Relaxed structures from a DFT study of SH on Se's site in free-standing monolayer InSe

They can include metastable forms and reference structures, such as a clean host or a free molecule. Learned potentials proposed many of the starting structures, and made any amorphous part.

A slab (HIn72SSe71, net moment 1 μB), relaxed in r2SCAN+rVV10:
145
Lattice="24.0428 0 0 -12.0214 20.8217 0 0 0 21" pbc="T T F"
Se 4.043 2.303 7.417
Se 20.001 2.303 7.414
Se -2.011 5.822 7.416
Se 2.013 5.819 7.417
Se -9.991 19.641 7.418
Se 9.993 19.642 7.416
Se 0.002 2.315 7.453
Se 8.024 2.314 7.461
Se 12.023 2.313 7.46
Se 16.022 2.314 7.46
Se 6.015 5.786 7.468
Se 10.021 5.784 7.46
Se 14.025 5.785 7.46
Se 18.03 5.786 7.468
Se -4.01 9.263 7.46
Se 0.002 9.269 7.457
Se 4.012 9.262 7.46
Se 8.017 9.255 7.46
Se 12.023 9.254 7.459
Se 16.029 9.256 7.46
Se -6.008 12.725 7.46
Se -2.002 12.729 7.456
Se 2.006 12.729 7.456
Se 6.011 12.725 7.459
Se 10.019 12.723 7.459
Se 14.027 12.723 7.46
Se -8.007 16.188 7.458
Se -4.002 16.193 7.457
Se 0.001 16.195 7.455
Se 4.006 16.193 7.456
Se 8.011 16.188 7.459
Se 12.023 16.19 7.464
Se -5.997 19.658 7.455
Se -1.999 19.664 7.456
Se 2.001 19.664 7.456
Se 6 19.658 7.454
In 2.044 3.494 8.628
In 22 3.493 8.622
In 12.021 20.779 8.628
In 8.026 -0.002 8.733
In 12.023 0 8.735
In 16.019 -0.002 8.733
In 6.027 3.47 8.731
In 10.027 3.474 8.738
In 14.019 3.474 8.738
In 18.018 3.47 8.73
In 8.025 6.946 8.737
In 12.023 6.943 8.736
In 16.02 6.947 8.738
In -4.013 6.956 8.731
In 0.001 6.952 8.704
In 4.015 6.955 8.731
In -6.015 10.416 8.738
In -2.006 10.422 8.734
In 2.009 10.422 8.734
In 6.019 10.416 8.737
In 10.021 10.41 8.735
In 14.024 10.41 8.736
In -8.012 13.874 8.737
In -4.005 13.882 8.735
In 0.002 13.884 8.733
In 4.008 13.882 8.735
In 8.015 13.874 8.736
In 12.023 13.87 8.736
In -10.009 17.337 8.729
In -6.003 17.344 8.733
In 6.005 17.343 8.732
In 10.013 17.338 8.728
In -2 17.351 8.733
In 2.003 17.35 8.732
In -8.004 20.816 8.704
In 8.005 20.817 8.702
In 2.211 3.589 11.407
In 21.832 3.59 11.4
In 12.023 20.589 11.406
In 12.023 -0.001 11.523
In 6.043 3.473 11.525
In 10.028 3.473 11.526
In 14.018 3.473 11.525
In 18.003 3.473 11.524
In 0.002 6.949 11.492
In 8.027 6.947 11.524
In 12.023 6.943 11.524
In 16.019 6.947 11.525
In -4.023 6.969 11.525
In 4.026 6.967 11.525
In -6.015 10.417 11.526
In -2.003 10.42 11.521
In 2.007 10.42 11.521
In 6.019 10.417 11.525
In 10.021 10.41 11.523
In 14.025 10.41 11.524
In -8.011 13.874 11.525
In -4.004 13.882 11.523
In 0.002 13.884 11.52
In 4.007 13.882 11.522
In 8.014 13.873 11.524
In 12.023 13.869 11.523
In -10.003 17.322 11.522
In -6.003 17.346 11.52
In 6.006 17.346 11.519
In 10.007 17.324 11.522
In -1.999 17.351 11.52
In 2.003 17.35 11.519
In -8.001 20.817 11.492
In -3.997 20.819 11.52
In 4.001 20.819 11.52
In 8.007 20.818 11.491
S 0 2.315 12.238
Se 4.006 2.306 12.798
Se 8.023 2.309 12.805
Se 12.023 2.31 12.804
Se 16.024 2.309 12.804
Se 20.041 2.306 12.797
Se -1.994 5.784 12.796
Se 1.997 5.786 12.799
Se 6.013 5.785 12.796
Se 10.021 5.784 12.804
Se 14.025 5.784 12.804
Se 18.033 5.785 12.796
Se 0.002 9.243 12.787
Se -4.005 9.264 12.806
Se 4.008 9.263 12.805
Se 8.017 9.256 12.803
Se 12.023 9.255 12.802
Se 16.029 9.256 12.804
Se -6.006 12.727 12.803
Se -1.999 12.727 12.8
Se 2.003 12.727 12.8
Se 6.009 12.727 12.803
Se 10.019 12.723 12.802
Se 14.027 12.724 12.802
Se -8.005 16.192 12.804
Se -4.003 16.196 12.799
Se 0.002 16.195 12.798
Se 4.007 16.197 12.799
Se 8.009 16.192 12.802
Se 12.023 16.194 12.796
Se -10.011 19.67 12.794
Se -6.017 19.67 12.788
Se -2.001 19.663 12.8
Se 2.005 19.663 12.8
Se 6.022 19.67 12.786
Se 10.014 19.672 12.795
H -0.002 2.317 13.586

A slab (HIn72SSe71, charge +1), relaxed in HSE06:
145
Lattice="24.2335 0 0 -12.1167 20.9868 0 0 0 21" pbc="T T F"
Se 4.071 2.323 7.425
Se 20.162 2.323 7.425
Se -2.028 5.863 7.424
Se 2.028 5.862 7.425
Se -10.074 19.797 7.425
Se 10.074 19.797 7.426
Se -0.001 2.332 7.465
Se 8.087 2.332 7.472
Se 12.117 2.332 7.476
Se 16.147 2.332 7.472
Se 6.064 5.833 7.476
Se 10.1 5.831 7.477
Se 14.134 5.831 7.476
Se 18.17 5.833 7.476
Se -4.043 9.336 7.471
Se 0 9.34 7.467
Se 4.044 9.336 7.472
Se 8.08 9.329 7.477
Se 12.117 9.328 7.479
Se 16.154 9.329 7.476
Se -6.058 12.826 7.476
Se -2.019 12.829 7.472
Se 2.02 12.829 7.473
Se 6.058 12.826 7.477
Se 10.097 12.823 7.477
Se 14.137 12.823 7.477
Se -8.073 16.315 7.471
Se -4.035 16.321 7.473
Se 0.001 16.323 7.474
Se 4.036 16.321 7.473
Se 8.074 16.316 7.472
Se 12.117 16.317 7.476
Se -6.048 19.815 7.466
Se -2.016 19.82 7.473
Se 2.016 19.82 7.473
Se 6.048 19.815 7.467
In 2.059 3.521 8.611
In 22.174 3.522 8.609
In 12.117 20.94 8.612
In 8.088 -0.001 8.724
In 12.117 0 8.73
In 16.146 -0.001 8.725
In 6.075 3.5 8.716
In 10.105 3.502 8.731
In 14.129 3.502 8.731
In 18.158 3.5 8.717
In -4.049 7.01 8.716
In 0 7.006 8.69
In 4.049 7.01 8.716
In 8.089 7.002 8.731
In 12.117 6.999 8.734
In 16.145 7.002 8.731
In -2.023 10.503 8.724
In 2.024 10.503 8.725
In 6.066 10.498 8.732
In 10.1 10.492 8.734
In 14.134 10.492 8.734
In 18.169 10.498 8.731
In -4.038 13.992 8.73
In 0 13.994 8.729
In 4.039 13.992 8.731
In 8.078 13.983 8.732
In 12.117 13.979 8.731
In 16.156 13.984 8.731
In -10.09 17.473 8.716
In -6.052 17.481 8.724
In -2.017 17.488 8.729
In 2.018 17.488 8.729
In 6.053 17.481 8.725
In 10.091 17.473 8.717
In -8.069 20.981 8.69
In 8.069 20.982 8.691
In 2.225 3.616 11.399
In 22.007 3.618 11.397
In 12.118 20.751 11.4
In 8.086 -0.002 11.523
In 12.117 0 11.531
In 16.149 -0.002 11.523
In 6.092 3.503 11.521
In 10.106 3.502 11.532
In 14.128 3.502 11.531
In 18.142 3.503 11.522
In 0 7.005 11.489
In 4.061 7.022 11.522
In 8.09 7.003 11.531
In 12.117 6.998 11.534
In 16.144 7.003 11.531
In 20.174 7.022 11.521
In -2.021 10.501 11.523
In 2.022 10.501 11.523
In 6.067 10.499 11.532
In 10.1 10.492 11.535
In 14.134 10.492 11.534
In 18.168 10.499 11.531
In -4.038 13.992 11.53
In 0 13.994 11.529
In 4.039 13.992 11.531
In 8.078 13.982 11.532
In 12.117 13.977 11.531
In 16.157 13.982 11.531
In -6.053 17.484 11.523
In -2.017 17.488 11.528
In 2.018 17.488 11.529
In 6.054 17.484 11.524
In 10.086 17.458 11.522
In 14.149 17.458 11.521
In -8.069 20.982 11.49
In 8.07 20.983 11.491
S 0 2.333 12.23
Se 4.034 2.328 12.77
Se 8.081 2.329 12.785
Se 12.117 2.33 12.789
Se 16.153 2.329 12.785
Se 20.2 2.329 12.771
Se -2.013 5.828 12.771
Se 2.014 5.827 12.77
Se 6.058 5.829 12.777
Se 10.098 5.83 12.79
Se 14.136 5.83 12.79
Se 18.177 5.83 12.777
Se -4.037 9.332 12.785
Se 0 9.312 12.766
Se 4.038 9.331 12.786
Se 8.078 9.328 12.79
Se 12.117 9.328 12.791
Se 16.156 9.328 12.79
Se -6.056 12.827 12.788
Se -2.018 12.824 12.784
Se 2.018 12.824 12.785
Se 6.057 12.827 12.789
Se 10.097 12.825 12.79
Se 14.137 12.825 12.79
Se -8.073 16.323 12.785
Se -4.039 16.326 12.784
Se 0 16.323 12.785
Se 4.04 16.326 12.785
Se 8.075 16.323 12.785
Se 12.117 16.324 12.777
Se -10.096 19.827 12.77
Se -6.071 19.829 12.767
Se -2.022 19.821 12.784
Se 2.022 19.821 12.785
Se 6.072 19.829 12.767
Se 10.097 19.827 12.77
H 0.002 2.332 13.576

A slab (HIn72SSe71, charge +1), relaxed in HSE06:
145
Lattice="24.2335 0 0 -12.1167 20.9868 0 0 0 21" pbc="T T F"
Se 4.055 2.339 7.844
Se 20.179 2.341 7.839
Se 0 2.438 7.789
Se -10.002 19.766 7.808
Se 10.003 19.768 7.809
Se 8.084 2.336 7.87
Se 12.116 2.334 7.871
Se 16.149 2.336 7.867
Se -2.026 5.846 7.854
Se 2.026 5.846 7.855
Se 6.063 5.836 7.869
Se 10.099 5.833 7.872
Se 14.134 5.833 7.871
Se 18.17 5.837 7.867
Se -4.041 9.334 7.866
Se 0 9.335 7.861
Se 4.041 9.333 7.867
Se 8.078 9.33 7.873
Se 12.117 9.328 7.874
Se 16.156 9.33 7.873
Se -6.056 12.824 7.871
Se -2.019 12.828 7.869
Se 2.019 12.828 7.868
Se 6.056 12.823 7.87
Se 10.096 12.821 7.874
Se 14.138 12.822 7.874
Se -8.072 16.314 7.877
Se -4.037 16.323 7.869
Se 0 16.324 7.869
Se 4.036 16.322 7.866
Se 8.072 16.314 7.873
Se 12.118 16.31 7.86
Se -6.043 19.82 7.867
Se -2.015 19.821 7.866
Se 2.013 19.821 7.864
Se 6.043 19.82 7.863
In 0.001 0.003 8.6
In 4.088 0.027 9.112
In 8.098 0.006 9.123
In 12.117 0.003 9.125
In 16.134 0.006 9.12
In 20.142 0.03 9.108
In 2.064 3.528 9.098
In 6.078 3.511 9.12
In 10.104 3.505 9.129
In 14.129 3.505 9.127
In 18.156 3.512 9.117
In 22.169 3.528 9.097
In -4.049 7.011 9.12
In 0 7.01 9.111
In 4.05 7.01 9.122
In 8.085 7.001 9.128
In 12.117 6.997 9.13
In 16.148 7.001 9.127
In -6.059 10.494 9.129
In -2.02 10.499 9.122
In 2.02 10.499 9.122
In 6.059 10.494 9.128
In 10.098 10.486 9.131
In 14.136 10.487 9.131
In -4.036 13.99 9.127
In 0 13.993 9.124
In 4.036 13.99 9.125
In 8.072 13.973 9.129
In 12.117 13.967 9.129
In 16.162 13.974 9.131
In 10.096 17.438 9.121
In 14.137 17.44 9.124
In -6.046 17.485 9.125
In -2.016 17.49 9.125
In 2.016 17.49 9.123
In 6.046 17.485 9.122
H -12.106 20.984 10.49
In 4.089 0.031 11.908
In 8.097 0.007 11.923
In 12.117 0.004 11.925
In 16.137 0.007 11.919
In 20.144 0.033 11.903
In 2.038 3.513 11.893
In 6.067 3.511 11.923
In 10.101 3.505 11.929
In 14.133 3.505 11.927
In 18.167 3.511 11.92
In 22.194 3.513 11.891
In -4.042 7 11.921
In 0 7.006 11.909
In 4.042 6.999 11.922
In 8.083 6.999 11.929
In 12.117 6.997 11.931
In 16.151 6.999 11.927
In -6.057 10.491 11.929
In -2.019 10.496 11.922
In 2.019 10.496 11.922
In 6.057 10.491 11.929
In 10.097 10.487 11.931
In 14.136 10.487 11.932
In -4.036 13.99 11.927
In 0 13.992 11.924
In 4.036 13.99 11.925
In 8.073 13.977 11.928
In 12.117 13.971 11.931
In 16.161 13.977 11.93
In 10.102 17.449 11.917
In 14.132 17.45 11.921
In -6.047 17.487 11.922
In -2.016 17.49 11.925
In 2.017 17.491 11.923
In 6.048 17.487 11.919
In 0.002 0.042 12.385
S -0.001 2.416 13.002
Se 4.021 2.34 13.175
Se 8.072 2.335 13.179
Se 12.118 2.333 13.181
Se 16.162 2.335 13.175
Se 20.212 2.34 13.173
Se -2.009 5.815 13.162
Se 2.009 5.815 13.164
Se 6.055 5.832 13.181
Se 10.097 5.832 13.186
Se 14.138 5.832 13.185
Se 18.178 5.831 13.178
Se -4.033 9.323 13.179
Se 0 9.323 13.174
Se 4.033 9.323 13.18
Se 8.075 9.328 13.185
Se 12.117 9.327 13.187
Se 16.158 9.327 13.185
Se -6.054 12.824 13.185
Se -2.018 12.824 13.179
Se 2.019 12.825 13.179
Se 6.055 12.825 13.184
Se 10.096 12.825 13.185
Se 14.137 12.824 13.187
Se -8.077 16.326 13.174
Se -4.038 16.325 13.181
Se 0.001 16.324 13.179
Se 4.04 16.326 13.178
Se 8.078 16.327 13.172
Se 12.116 16.321 13.189
Se -10.02 19.799 13.211
Se -6.052 19.827 13.173
Se -2.017 19.822 13.183
Se 2.018 19.822 13.181
Se 6.054 19.827 13.168
Se 10.02 19.799 13.204

A slab (HIn72SSe71, net moment 1 μB), relaxed in HSE06:
145
Lattice="24.2335 0 0 -12.1167 20.9868 0 0 0 21" pbc="T T F"
Se 20.197 2.33 7.833
Se 0.026 2.389 7.779
Se -2.023 5.857 7.833
Se 6.033 19.811 7.837
Se 10.06 19.767 7.798
Se 4.052 2.329 7.873
Se 8.076 2.333 7.887
Se 12.114 2.334 7.875
Se 16.154 2.332 7.86
Se 2.029 5.847 7.859
Se 6.062 5.831 7.882
Se 10.098 5.83 7.882
Se 14.136 5.831 7.874
Se 18.176 5.834 7.86
Se -4.045 9.341 7.869
Se -0.001 9.341 7.863
Se 4.041 9.332 7.876
Se 8.08 9.327 7.883
Se 12.119 9.328 7.883
Se 16.155 9.331 7.877
Se -6.07 12.84 7.885
Se -2.028 12.836 7.874
Se 2.015 12.829 7.873
Se 6.056 12.821 7.877
Se 10.1 12.823 7.885
Se 14.136 12.828 7.889
Se -8.102 16.349 7.903
Se -4.057 16.334 7.889
Se -0.012 16.327 7.874
Se 4.029 16.319 7.867
Se 8.071 16.308 7.871
Se 12.125 16.316 7.885
Se -6.089 19.828 7.896
Se -2.037 19.824 7.88
Se 2.004 19.821 7.866
Se -10.182 19.871 8.002
In 8.061 0 9.138
In 12.108 0.001 9.126
In 24.028 0.124 9.091
In -2.005 3.499 9.063
In 2.029 3.51 9.097
In 6.059 3.501 9.139
In 10.099 3.498 9.135
In 14.14 3.497 9.123
In 18.183 3.495 9.102
In -4.034 7.001 9.112
In -0.006 7.002 9.105
In 4.041 7.002 9.129
In 8.08 6.996 9.137
In 12.12 6.994 9.133
In 16.16 6.995 9.123
In -6.061 10.501 9.13
In -2.022 10.5 9.121
In 2.017 10.497 9.125
In 6.058 10.493 9.135
In 10.099 10.491 9.138
In 14.139 10.493 9.137
In -8.086 14.007 9.143
In -4.045 13.998 9.135
In -0.005 13.995 9.127
In 4.035 13.991 9.127
In 8.073 13.983 9.133
In 12.116 13.987 9.143
In -2.028 17.493 9.134
In 2.013 17.49 9.121
In 6.05 17.493 9.11
In 10.093 17.472 9.117
In 4.034 20.983 9.109
In 8.081 20.978 9.071
In 4.021 0.02 9.164
In -6.072 17.499 9.152
In 14.11 17.5 9.173
H 22.727 0.872 10.35
In 8.082 0 11.937
In 12.123 0.001 11.925
In 20.214 0.005 11.864
In -1.978 3.464 11.852
In 2.012 3.489 11.895
In 6.051 3.501 11.939
In 10.1 3.498 11.934
In 14.148 3.495 11.922
In 18.198 3.493 11.901
In -4.02 6.978 11.912
In -0.004 6.991 11.904
In 4.034 6.99 11.928
In 8.079 6.995 11.935
In 12.122 6.992 11.932
In 16.166 6.989 11.922
In -6.052 10.486 11.929
In -2.017 10.491 11.92
In 2.018 10.492 11.924
In 6.057 10.491 11.934
In 10.099 10.49 11.937
In 14.141 10.489 11.936
In -8.075 13.991 11.943
In -4.037 13.99 11.934
In 0.001 13.991 11.926
In 4.039 13.992 11.925
In 8.077 13.988 11.932
In 12.117 13.987 11.943
In -2.017 17.49 11.933
In 2.022 17.491 11.921
In 6.059 17.497 11.91
In 10.109 17.479 11.916
In 4.05 20.984 11.908
In 0.011 0.038 12.025
In 4.064 0.01 11.956
In -6.058 17.492 11.951
In 14.138 17.479 11.966
S 0.012 2.36 12.982
Se 20.239 2.324 13.128
Se -2.002 5.792 13.15
Se 4.016 2.348 13.194
Se 8.075 2.335 13.187
Se 12.127 2.332 13.179
Se 16.179 2.33 13.161
Se 2.006 5.811 13.163
Se 6.056 5.833 13.188
Se 10.101 5.83 13.188
Se 14.146 5.825 13.179
Se 18.19 5.818 13.165
Se -4.029 9.311 13.17
Se 0 9.318 13.17
Se 4.033 9.322 13.182
Se 8.077 9.327 13.189
Se 12.12 9.324 13.188
Se 16.163 9.319 13.182
Se -6.054 12.818 13.187
Se -2.016 12.82 13.181
Se 2.02 12.824 13.178
Se 6.056 12.825 13.184
Se 10.094 12.823 13.191
Se 14.138 12.821 13.193
Se -8.071 16.318 13.212
Se -4.033 16.321 13.192
Se 0.005 16.324 13.18
Se 4.045 16.328 13.171
Se 8.079 16.331 13.168
Se 12.107 16.318 13.204
Se -10.061 19.818 13.221
Se -6.044 19.822 13.212
Se -2.011 19.824 13.185
Se 2.031 19.824 13.171
Se 6.077 19.83 13.154
Se 10.091 19.824 13.162

A slab (HIn72SSe71, charge -1), relaxed in r2SCAN+rVV10:
145
Lattice="24.0428 0 0 -12.0214 20.8217 0 0 0 21" pbc="T T F"
Se 0.049 2.342 7.735
Se 19.965 2.365 7.743
Se 10.028 19.578 7.745
Se -2.002 5.752 7.839
Se -10.041 19.68 7.835
Se 4.025 2.31 7.853
Se 8.019 2.316 7.875
Se 12.019 2.317 7.882
Se 16.011 2.314 7.878
Se 2.01 5.801 7.853
Se 6.013 5.785 7.878
Se 10.018 5.784 7.889
Se 14.023 5.785 7.889
Se 18.021 5.803 7.874
Se -4.006 9.247 7.876
Se 0.002 9.254 7.865
Se 4.012 9.256 7.875
Se 8.015 9.254 7.888
Se 12.021 9.254 7.892
Se 16.024 9.258 7.881
Se -6.012 12.723 7.878
Se -2.001 12.726 7.872
Se 2.01 12.729 7.875
Se 6.013 12.72 7.88
Se 10.018 12.722 7.888
Se 14.027 12.718 7.88
Se -8.019 16.197 7.875
Se -4.005 16.196 7.872
Se 0.007 16.198 7.874
Se 4.024 16.208 7.882
Se 8.006 16.179 7.876
Se 12.033 16.175 7.871
Se -6.009 19.666 7.862
Se -1.996 19.668 7.875
Se 2.024 19.672 7.883
Se 6.086 19.708 7.879
In 12.039 -0.002 9.148
In 23.895 0.082 9.105
In 22.036 3.294 9.11
In 1.99 3.463 9.091
In 6.004 3.463 9.146
In 18.039 3.47 9.124
In -3.967 6.904 9.127
In -0.036 6.912 9.115
In 3.998 6.938 9.146
In -6.004 10.404 9.15
In -2.001 10.405 9.14
In 1.999 10.409 9.142
In -8.016 13.89 9.149
In -4.006 13.881 9.145
In 0.003 13.884 9.145
In 4.014 13.897 9.147
In -10.029 17.402 9.125
In -6.016 17.357 9.139
In -1.999 17.353 9.145
In 2.017 17.359 9.147
In 6.034 17.423 9.132
In 10.02 17.355 9.122
In -8.055 20.804 9.114
In -4.012 20.819 9.141
In 4.081 20.805 9.133
In 20.287 0.147 9.17
In 10.017 3.465 9.159
In 14.028 3.465 9.161
In 8.009 6.938 9.159
In 12.023 6.938 9.164
In 16.033 6.944 9.159
In 6.006 10.412 9.159
In 10.017 10.414 9.163
In 14.029 10.413 9.162
In 8.011 13.887 9.159
In 12.027 13.883 9.157
H 22.014 1.142 9.814
In 0.022 0.019 11.867
In 8.007 -0.002 11.925
In 12.023 -0.001 11.931
In 1.95 3.44 11.875
In -1.98 3.482 11.871
In 5.985 3.463 11.929
In 10.012 3.466 11.943
In 14.037 3.465 11.943
In 18.065 3.456 11.912
In -3.982 6.919 11.917
In -0.018 6.931 11.904
In 3.988 6.922 11.929
In 8.006 6.936 11.943
In 12.024 6.937 11.948
In 16.038 6.936 11.941
In -6.007 10.405 11.933
In -2.001 10.404 11.925
In 1.999 10.406 11.925
In 6.005 10.408 11.943
In 10.016 10.415 11.947
In 14.028 10.413 11.946
In -8.017 13.888 11.933
In -4.008 13.881 11.93
In 0.001 13.881 11.93
In 4.008 13.883 11.931
In 8.015 13.894 11.942
In 12.022 13.893 11.94
In -10.025 17.384 11.915
In -6.016 17.357 11.924
In -2.004 17.353 11.93
In 2.008 17.354 11.933
In 6.008 17.367 11.923
In 10.022 17.386 11.91
In -8.031 20.811 11.902
In 4.02 20.811 11.923
In 7.951 20.788 11.914
S -0.012 2.308 12.984
Se 3.966 2.309 13.174
Se 7.998 2.311 13.205
Se 12.021 2.312 13.214
Se 16.048 2.312 13.198
Se 20.071 2.311 13.175
Se -1.989 5.784 13.222
Se 1.98 5.75 13.176
Se 5.999 5.777 13.209
Se 10.013 5.782 13.218
Se 14.029 5.782 13.219
Se 18.045 5.776 13.195
Se -4.003 9.244 13.196
Se 0.002 9.246 13.196
Se 3.998 9.241 13.205
Se 8.01 9.251 13.218
Se 12.021 9.254 13.22
Se 16.033 9.254 13.217
Se -6.011 12.725 13.205
Se -2.004 12.722 13.202
Se 2.003 12.72 13.203
Se 6.009 12.725 13.213
Se 10.019 12.729 13.217
Se 14.027 12.729 13.216
Se -8.022 16.205 13.195
Se -4.011 16.197 13.201
Se -0.001 16.194 13.205
Se 4.007 16.19 13.206
Se 8.023 16.212 13.198
Se 12.021 16.21 13.194
Se -10.012 19.678 13.218
Se -6.017 19.67 13.196
Se -2.009 19.667 13.203
Se 2 19.667 13.207
Se 10.032 19.698 13.166
Se 5.969 19.64 13.265

A slab (HIn72SSe71, charge -1), relaxed in r2SCAN+rVV10:
145
Lattice="24.0428 0 0 -12.0214 20.8217 0 0 0 21" pbc="T T F"
Se 0.063 2.353 7.741
Se 19.97 2.354 7.762
Se 10.018 19.581 7.758
Se 4.03 2.311 7.869
Se 8.021 2.317 7.888
Se 12.019 2.317 7.891
Se 16.012 2.314 7.886
Se -2.004 5.741 7.85
Se 2.014 5.805 7.867
Se 6.014 5.786 7.893
Se 10.019 5.785 7.9
Se 14.025 5.786 7.899
Se 18.025 5.803 7.885
Se -4.006 9.247 7.891
Se 0.001 9.25 7.883
Se 4.013 9.258 7.887
Se 8.016 9.254 7.9
Se 12.023 9.254 7.902
Se 16.026 9.259 7.891
Se -6.011 12.726 7.891
Se -2.002 12.727 7.885
Se 2.007 12.727 7.887
Se 6.012 12.72 7.891
Se 10.02 12.722 7.899
Se 14.028 12.719 7.892
Se -8.022 16.202 7.893
Se -4.005 16.196 7.885
Se 0.004 16.197 7.887
Se 4.019 16.204 7.892
Se 8.006 16.178 7.887
Se 12.034 16.178 7.887
Se -10.066 19.694 7.855
Se -6.017 19.669 7.885
Se -2.001 19.667 7.887
Se 2.016 19.671 7.892
Se 6.066 19.698 7.873
In 23.851 0.115 9.14
In 22.044 3.275 9.128
In 1.999 3.468 9.108
In 18.039 3.469 9.134
In -3.961 6.901 9.138
In -0.04 6.902 9.127
In -10.032 17.419 9.137
In 6.029 17.414 9.141
In 10.02 17.356 9.136
In -8.074 20.805 9.127
In 4.07 20.806 9.141
In 8.006 -0.002 9.155
In 12.033 -0.001 9.16
In 20.238 0.114 9.157
In 6.008 3.464 9.161
In 10.018 3.467 9.171
In 14.028 3.465 9.169
In 4.001 6.942 9.161
In 8.012 6.939 9.172
In 12.025 6.939 9.174
In 16.035 6.944 9.168
In -6.004 10.406 9.162
In -2.001 10.406 9.154
In 1.999 10.407 9.155
In 6.008 10.413 9.171
In 10.019 10.414 9.175
In 14.03 10.414 9.173
In -8.016 13.892 9.162
In -4.005 13.883 9.16
In 0.002 13.883 9.159
In 4.012 13.892 9.16
In 8.011 13.885 9.17
In 12.028 13.884 9.169
In -6.015 17.357 9.154
In -2.002 17.353 9.159
In 2.014 17.357 9.158
H 22.039 1.148 9.812
In 0.042 0.014 11.897
In 8.011 0 11.939
In 12.025 0 11.943
In 1.956 3.442 11.894
In -1.967 3.488 11.889
In 5.989 3.463 11.944
In 18.067 3.459 11.921
In -3.976 6.918 11.928
In -0.016 6.928 11.916
In 3.991 6.925 11.944
In -6.005 10.407 11.946
In -2.001 10.407 11.938
In 2.002 10.408 11.939
In -8.015 13.888 11.946
In -4.005 13.882 11.944
In 0.002 13.881 11.944
In 4.009 13.883 11.943
In -10.021 17.389 11.929
In -6.013 17.356 11.938
In -2.003 17.353 11.944
In 2.009 17.354 11.942
In 6.013 17.372 11.931
In 10.027 17.386 11.923
In -8.033 20.812 11.917
In 4.027 20.812 11.931
In 7.98 20.798 11.913
In 10.014 3.467 11.955
In 14.037 3.466 11.952
In 8.009 6.937 11.956
In 12.026 6.938 11.958
In 16.04 6.937 11.951
In 6.007 10.409 11.955
In 10.018 10.416 11.959
In 14.03 10.414 11.957
In 8.017 13.893 11.952
In 12.025 13.892 11.952
S -0.005 2.309 13.006
Se 3.971 2.31 13.192
Se 8.002 2.313 13.22
Se 12.023 2.313 13.225
Se 16.05 2.312 13.204
Se 20.075 2.31 13.179
Se -1.987 5.785 13.243
Se 1.983 5.753 13.191
Se 6.002 5.779 13.223
Se 10.017 5.783 13.23
Se 14.032 5.782 13.229
Se 18.047 5.776 13.205
Se -4.001 9.243 13.208
Se 0.003 9.246 13.206
Se 4.001 9.244 13.22
Se 8.013 9.253 13.23
Se 12.023 9.255 13.231
Se 16.034 9.253 13.228
Se -6.009 12.725 13.218
Se -2.002 12.722 13.218
Se 2.005 12.722 13.217
Se 6.011 12.726 13.225
Se 10.02 12.73 13.229
Se 14.028 12.728 13.229
Se -8.021 16.204 13.209
Se -4.008 16.197 13.218
Se 0.002 16.195 13.218
Se 4.012 16.194 13.213
Se 8.023 16.212 13.205
Se 12.024 16.21 13.206
Se -6.016 19.672 13.207
Se -2.005 19.667 13.217
Se 2.006 19.669 13.213
Se 10.035 19.698 13.184
Se -10.002 19.675 13.253
Se 5.99 19.652 13.259
